Relaxed surfaces of Zn4Si8B2O23 (P1)

Miller indices refer to the conventional cell with roughly a = 15.0 Å, b = 4.9 Å, c = 6.8 Å, alpha = 90.0°, beta = 89.3°, gamma = 90.0°. A slab's termination, or an adsorbate's site, needn't be the most stable one. Unless it was free, the lattice is the bulk crystal's, which may come from another functional.

A (100) slab (2 B, 23 O, 8 Si and 4 Zn atoms), relaxed in r2SCAN with the first 11 atoms held:
37
Lattice="4.8958 0 0 -0.0694 6.7886 0 0 0 27.3991" pbc="T T F"
B 4.511 0.085 11.523
O 2.323 2.607 11.85
O 3.185 0.13 11.859
O 0.565 0.703 12.274
Si 2.104 1.151 12.519
O 2.31 1.193 14.124
O 3.11 5.646 15.036
O 0.497 6.329 15.092
Si 2.098 0.043 15.249
B 4.432 5.378 15.26
O 4.779 4.109 15.64
O 2.558 2.933 6.876
O 2.552 0.214 7.332
Zn 4.315 3.298 7.295
O 0.368 1.643 7.568
Si 2.007 1.67 7.705
Zn 4.28 6.742 7.657
O -0.037 4.958 8.106
O 2.364 1.933 9.318
Si 0.231 4.798 9.705
O 1.761 4.436 10.033
O 4.204 3.59 10.279
Si 2.647 3.125 10.354
O 4.777 6.226 10.362
O 2.267 0.609 16.754
Si 0.175 3.588 17.135
O 1.739 3.172 17.307
O 4.204 2.249 17.411
Si 2.658 1.878 17.665
O 4.716 4.782 18.151
O 2.389 1.552 19.241
Si 4.389 4.902 19.789
Zn 1.828 6.592 19.848
O 2.751 4.91 19.941
Zn 1.818 3.223 20.07
O 0.048 6.321 20.271
O 0.053 3.565 20.487

A (101) slab (4 B, 46 O, 16 Si and 8 Zn atoms), relaxed in r2SCAN with the first 25 atoms held:
74
Lattice="4.8958 0 0 -0.0363 16.6782 0 0 0 25.5854" pbc="T T F"
Si 1.993 11.23 10.464
Si 4.348 6.386 10.583
O 2.731 6.247 10.663
O 2.205 12.733 11.038
Si 2.572 0.287 11.184
O 2.218 15.391 11.369
O 4.106 0.559 11.608
O 2.194 10.11 11.607
O 4.71 3.128 11.974
O 1.645 1.193 12.141
O 0.025 6.279 12.097
Zn 1.928 6.6 12.421
Si 0.115 1.61 12.45
Zn 4.354 4.653 13.135
Si 2.526 9.77 13.144
O 2.452 4.963 13.484
O 2.229 8.211 13.485
O 4.072 10.133 13.462
O 4.737 1.535 14.026
O 1.627 10.685 14.138
O 4.673 12.577 14.321
Si 0.083 11.007 14.477
O 0.244 4.996 14.903
Si 1.864 4.888 14.997
B 4.372 0.795 15.108
O 4.234 7.376 7.234
O 2.57 1.695 7.305
O 2.288 5.43 7.51
Si 2.752 6.885 7.483
Zn 4.02 0.627 7.749
O 1.778 8.086 7.822
O 4.85 15.747 8.045
O 4.745 9.812 8.109
Si 0.224 8.285 8.289
Si 1.879 1.921 8.717
O 0.271 2.066 8.732
B 4.52 14.8 8.921
O 3.207 14.379 9.145
B 4.38 10.659 9.152
O 3.049 10.897 9.277
Zn 1.858 4.945 9.379
O 2.373 0.639 9.634
O 2.461 3.194 9.61
O 4.864 5.153 9.663
O 0.59 14.13 9.652
O 4.823 7.761 9.789
Zn 4.354 3.229 10.005
O 0.444 11.118 9.975
Si 2.072 14.188 10.273
O 3.05 0.487 15.3
B 4.252 13.422 15.321
O 2.915 13.665 15.444
Zn 1.882 8.134 15.55
O 2.305 3.533 15.845
O 2.378 6.185 15.84
O 0.432 0.347 15.968
O -0.015 8.133 16.035
O 4.748 10.705 16.031
Zn 4.281 6.352 16.145
O 0.292 14.001 16.121
Si 1.961 0.152 16.47
Si 1.835 13.852 16.662
O 2.672 9.315 16.877
Si 4.293 9.4 16.941
O 2.109 15.411 17.186
Si 2.542 2.92 17.323
O 2.181 1.391 17.533
O 1.979 12.662 17.704
O 4.097 3.114 17.799
Zn 1.519 10.872 17.761
O 4.633 5.785 18.004
Si 0.176 4.326 18.09
O 0.128 9.699 18.316
O 1.649 3.827 18.374

A (01-1) slab (6 B, 69 O, 24 Si and 12 Zn atoms), relaxed in r2SCAN with the first 37 atoms held:
111
Lattice="8.3295 0 0 -0.1763 15.147 0 0 0 25.5546" pbc="T T F"
O 0.911 8.952 10.96
O 4.409 1.54 11.09
O 0.126 13.775 11.07
O 6.409 11.2 11.271
B 2.683 5.442 11.353
Zn 6.569 14.189 11.425
Zn 2.528 1.113 11.465
O 3.737 6.195 11.766
O 2.346 4.321 12.047
O 6.768 0.892 12.066
Si 6.892 4.265 12.08
O 6.307 5.772 12.098
O 2.467 14.352 12.089
B 1.459 9.183 12.191
Si 5.381 1.684 12.386
O 2.79 9.016 12.424
Si 1.051 13.623 12.398
O 1.355 2.02 12.731
O 5.757 3.249 12.655
Si 5.882 11.624 12.746
O 5.43 13.182 12.693
Si 4.994 6.445 12.759
O 1.249 12.054 12.789
O 5.148 8.051 12.893
O 8.187 4.201 13.042
Si 1.364 3.599 13.085
O 0.626 9.569 13.207
O 4.668 10.674 13.207
Zn 8.151 1.025 13.43
Si 4.087 9.179 13.381
Zn 3.919 14.204 13.393
O 4.627 0.989 13.647
O 0.275 14.334 13.644
Si 0.382 11.064 13.746
O 7.137 11.433 13.752
O 4.789 5.793 14.235
O 1.88 3.857 14.594
O 5.582 14.104 7.127
O 1.104 1.655 7.179
O 3.294 12.084 7.264
Zn 3.708 13.94 7.365
O 3.169 5.711 7.77
O 3.584 0.709 7.919
Zn 7.788 1.144 7.861
O 7.05 4.917 8.155
O 0.581 6.306 8.172
O 7.902 14.406 8.213
Si 2.242 1.571 8.28
B 7.543 6.181 8.322
Si 6.448 13.682 8.386
O 0.015 8.996 8.536
O 6.377 2.291 8.586
O 2.763 3.133 8.557
Si 2.07 6.572 8.61
O 6.742 7.244 8.627
Si 3.445 4.496 8.828
B 7.076 8.587 8.824
Si 3.037 11.843 8.82
O 6.658 12.085 8.767
O 2.411 8.07 8.985
Si 6.421 3.801 9.148
O 1.886 10.709 9.156
Zn 4.967 0.872 9.299
O 6.154 9.454 9.287
Si 1.334 9.264 9.412
O 2.66 13.28 9.433
Zn 1.052 14.195 9.411
O 4.893 4.364 9.459
O 1.667 1.034 9.712
Si 5.891 11.019 9.716
O 4.309 11.232 9.672
O 5.731 14.379 9.708
O 2.381 5.471 9.96
O 7.254 3.897 10.545
O 3.699 8.971 14.946
O 7.442 1.655 15.11
O 3.015 13.829 15.143
O 0.931 11.241 15.286
Zn 5.525 1.365 15.358
B 5.557 5.52 15.357
O 6.759 6.163 15.354
O 7.993 8.479 15.42
Zn 1.208 14.546 15.388
O 4.084 2.406 15.919
Si 1.438 4.475 16.035
O 0.894 6.027 16.002
Si 7.928 6.947 16.091
B 4.279 9.255 16.128
O 5.376 14.544 16.106
O 1.408 1.07 16.328
O 5.259 4.719 16.403
O 5.572 9.17 16.421
Si 0 1.889 16.5
Si 3.925 13.964 16.497
O 0.321 3.487 16.678
Si 7.157 9.063 16.708
Si 0.28 11.71 16.702
O 8.157 13.23 16.653
O 2.77 4.602 16.884
Si 4.109 3.662 16.957
O 4.144 12.318 16.962
O 3.406 9.755 17.121
Zn 6.981 14.642 17.147
O 7.598 10.541 17.212
Si 3.031 11.269 17.251
O 7.446 7.665 17.541
Zn 3.175 1.388 17.568
O 7.448 1.239 17.677
O 1.59 11.619 17.743
O 3.192 14.665 17.704
O 4.051 2.915 18.372

A (011) slab (6 B, 69 O, 24 Si and 12 Zn atoms), relaxed in r2SCAN with the first 39 atoms held:
111
Lattice="8.4106 0 0 -0.1361 15.1474 0 0 0 25.7535" pbc="T T F"
O 5.754 6.127 10.921
O 7.806 11.355 10.881
O 6.632 1.472 11.294
O 2.343 13.708 11.31
Zn 0.076 0.941 11.626
O 0.438 4.12 11.573
Zn 4.224 14.12 11.696
Si 4.316 9.094 11.797
O 2.721 8.879 11.967
O 4.277 0.898 12.302
O 4.657 10.585 12.309
O -0.055 14.244 12.27
Si 5.207 6.358 12.43
O 0.495 9.48 12.413
Si 8.31 10.972 12.369
Si 5.708 1.597 12.627
O 5.12 7.962 12.636
Si 1.376 13.537 12.605
O 3.745 5.696 12.694
O 1.217 1.928 12.871
B 1.725 9.095 12.878
O 1.076 11.963 12.9
O 5.371 13.091 12.898
Si 0.876 3.504 13.009
O 5.563 3.157 13.086
Si 5.472 11.529 13.326
O 7.041 11.113 13.355
O 6.253 5.679 13.46
Zn 2.794 1.022 13.575
O 2.168 4.226 13.621
Zn 6.929 14.099 13.589
B 2.926 5.351 13.734
O 6.454 0.796 13.833
O 2.112 14.256 13.86
O 8.016 3.745 13.978
Si 6.462 4.167 13.993
O 1.925 8.915 14.214
O 4.915 11.318 14.832
O 2.864 6.091 14.873
O 1.092 1.244 7.354
O 5.549 13.676 7.374
O 3.497 3.224 7.518
Zn 2.956 1.379 7.628
O 8.073 7.719 7.641
O 5.73 8.97 8.077
Zn 7.179 14.251 8.063
O 3.049 14.496 8.148
O 3.455 9.549 8.332
O 7.14 0.984 8.416
O 7.802 10.467 8.396
Si 7.321 8.925 8.477
Si 4.442 13.742 8.504
Si 0.222 1.632 8.62
O 6.58 5.807 8.772
O 3.979 12.124 8.81
B 4.683 9.119 8.887
Si 2.99 10.95 8.869
O 0.084 13.082 8.877
Si 7.887 6.734 8.992
O 0.103 3.209 9.086
Si 3.755 3.365 9.085
Si 0.018 11.573 9.409
O 0.654 5.8 9.532
O 1.599 11.073 9.529
Zn 1.706 14.387 9.547
O 3.959 1.828 9.576
O 5.013 4.267 9.599
Zn 5.668 1.102 9.657
B 5.743 5.371 9.766
O 0.894 0.848 9.912
O 2.508 4.022 9.934
O 7.553 8.114 9.892
O 5.063 14.246 9.919
Si 0.935 4.251 10.008
O 4.719 9.018 10.234
O 3.72 1.524 15.269
O 7.827 13.654 15.256
O 5.826 4.116 15.485
Zn 5.588 0.953 15.601
Si 1.424 9.229 15.726
Zn 1.307 13.904 15.659
O 8.248 8.958 15.816
O 1.821 10.697 16.125
Si 2.139 6.52 16.247
O 1.395 0.806 16.327
O 0.61 6.04 16.267
B 7.075 8.53 16.344
Si 5.405 10.883 16.344
O 5.499 14.286 16.303
O 5.983 9.34 16.39
Si 2.836 1.455 16.647
O 2.227 8.073 16.582
Si 6.913 13.478 16.619
B 7.775 6.11 16.835
O 6.961 7.201 16.808
O 6.572 11.909 16.833
O 2.507 13.037 16.849
O 6.831 2.192 16.932
Si 6.378 3.734 16.962
O 2.532 3.075 17.086
Zn 8.149 0.83 17.281
O 4.144 11.045 17.299
Si 3.531 4.216 17.444
O 7.36 4.917 17.428
O 3 5.687 17.412
Si 2.525 11.449 17.448
Zn 3.903 14.132 17.367
O 3.7 0.795 17.8
O 7.665 14.24 17.808
O 4.994 3.897 17.89
O 1.895 11.203 18.815
